Relaxed surfaces of Ga5AsN6 (Cmc21)

Miller indices refer to the conventional cell with roughly a = 3.2 Å, b = 35.9 Å, c = 5.1 Å. A slab's termination, or an adsorbate's site, needn't be the most stable one. Unless it was free, the lattice is the bulk crystal's, which may come from another functional.

A (010) slab (2 As, 10 Ga and 12 N atoms), relaxed in r2SCAN+rVV10:
24
Lattice="3.17 0 0 0 5.1254 0 0 0 29.0979" pbc="T T F"
As 0 2.596 6.971
N 0 0.854 7.389
Ga 1.585 0.108 8.106
N 1.585 3.24 8.071
Ga 1.585 2.551 9.94
N 1.585 0.62 9.987
N 0 3.185 10.849
Ga 0 0.001 10.886
N 0 0.62 12.724
Ga 0 2.558 12.697
N 1.585 3.184 13.617
Ga 1.585 5.123 13.642
N 1.585 0.621 15.481
Ga 1.585 2.561 15.456
N 0 3.183 16.373
Ga 0 5.121 16.401
N 0 0.623 18.249
Ga 0 2.564 18.212
N 1.585 3.182 19.111
Ga 1.585 5.114 19.157
N 1.585 0.677 21.027
Ga 1.585 2.671 20.992
N 0 3.417 21.709
As 0 0.033 22.127
